Relaxed structures from a DFT study of a free-standing 0.6 nm diameter [111] nanowire of Mo (Im-3m); 5 atoms per repeat

They can include metastable forms, forms that only their symmetry keeps from distorting, and reference structures, such as a clean host or a free molecule. Many lattices were held, and may come from another functional.

A wire (5 Mo atoms), relaxed in PBEsol:
5
Lattice="2.7315 0 0 0 16.5 0 0 -8.25 14.2894" pbc="T F F"
Mo 0.017 4.103 6.291
Mo 1.026 6.382 6.324
Mo 1.739 1.828 6.442
Mo 1.778 5.394 8.301
Mo 0.988 2.917 8.366

A wire (5 Mo atoms), relaxed in r2SCAN:
5
Lattice="2.7315 0 0 0 16.5 0 0 -8.25 14.2894" pbc="T F F"
Mo 0 4.125 6.288
Mo 1.721 1.816 6.38
Mo 1.01 6.434 6.38
Mo 0.966 2.863 8.338
Mo 1.766 5.387 8.338
